Relaxed surfaces of MoGa2 (Cmcm)

Miller indices refer to the conventional cell with roughly a = 3.6 Å, b = 13.7 Å, c = 3.6 Å. A slab's termination, or an adsorbate's site, needn't be the most stable one. Unless it was free, the lattice is the bulk crystal's, which may come from another functional.

A (010) slab (8 Ga and 4 Mo atoms), relaxed in r2SCAN:
12
Lattice="3.6271 0 0 0 3.6445 0 0 0 26.4773" pbc="T T F"
Ga 0 0.911 7.301
Mo 1.814 2.733 7.799
Ga 1.814 0.911 9.811
Ga 0 2.733 9.794
Mo 0 0.911 11.882
Ga 1.814 2.733 12.34
Ga 1.814 0.911 14.138
Mo 0 2.733 14.595
Ga 0 0.911 16.684
Ga 1.814 2.733 16.667
Mo 1.814 0.911 18.678
Ga 0 2.733 19.176

A (131) slab (20 Ga and 10 Mo atoms), relaxed in r2SCAN:
30
Lattice="5.1418 0 0 -1.3039 7.8584 0 0 0 23.7783" pbc="T T F"
Ga 3.332 3.317 7.072
Ga 4.598 0.943 7.175
Ga -0.53 5.886 7.363
Ga 1.947 5.864 7.377
Mo 2.045 0.827 7.634
Mo 0.791 3.334 7.624
Mo 3.265 7.012 9.462
Ga 0.513 1.734 9.598
Ga -0.634 4.539 9.606
Mo 3.126 2.086 9.705
Ga 1.944 4.611 9.657
Ga 0.672 7.365 9.791
Ga 3.216 0.474 11.819
Mo 0.627 5.714 11.769
Ga 1.923 3.287 11.878
Ga 4.498 3.31 11.9
Mo 0.653 0.883 12.009
Ga 3.205 6.123 11.959
Ga -0.696 7.09 13.987
Ga 4.477 1.986 14.121
Mo 3.295 4.511 14.073
Ga 1.914 2.058 14.172
Ga 0.767 4.862 14.18
Mo 1.852 7.443 14.316
Mo -0.766 5.77 16.144
Mo 0.488 3.262 16.155
Ga 1.809 0.711 16.415
Ga 4.474 0.733 16.401
Ga 1.823 5.653 16.604
Ga 3.089 3.279 16.706

A (151) slab (24 Ga and 12 Mo atoms), relaxed in r2SCAN:
36
Lattice="5.1418 0 0 1.2547 9.391 0 0 0 25.7881" pbc="T T F"
Ga 1.835 2.538 7.679
Ga 4.534 5.219 7.842
Mo 1.991 5.128 8.228
Ga 3.285 7.581 8.177
Mo 5.861 7.443 8.774
Ga 0.592 0.558 8.885
Ga 3.222 0.599 8.944
Mo 4.484 2.989 9.581
Ga 1.887 3.34 10.101
Ga 5.576 5.473 10.359
Mo 3.063 5.815 10.467
Ga 4.438 8.229 10.95
Ga 1.88 8.279 10.987
Mo 1.937 1.178 11.471
Ga 4.51 1.567 11.757
Ga 3.245 3.748 12.145
Mo 0.658 4.052 12.48
Ga 1.893 6.458 12.868
Ga 4.479 6.452 12.92
Mo 5.713 8.858 13.308
Ga 3.127 9.162 13.643
Ga 0.607 1.952 14.031
Mo 3.18 2.341 14.317
Ga 4.492 4.631 14.801
Ga 1.934 4.681 14.838
Mo 3.309 7.095 15.321
Ga 5.938 7.437 15.429
Ga 3.23 0.179 15.687
Mo 0.633 0.53 16.207
Ga 1.895 2.92 16.844
Ga 4.525 2.961 16.903
Mo 5.653 5.467 17.014
Ga 3.087 5.329 17.611
Mo 4.38 7.782 17.56
Ga 1.838 7.691 17.946
Ga 3.282 0.981 18.109
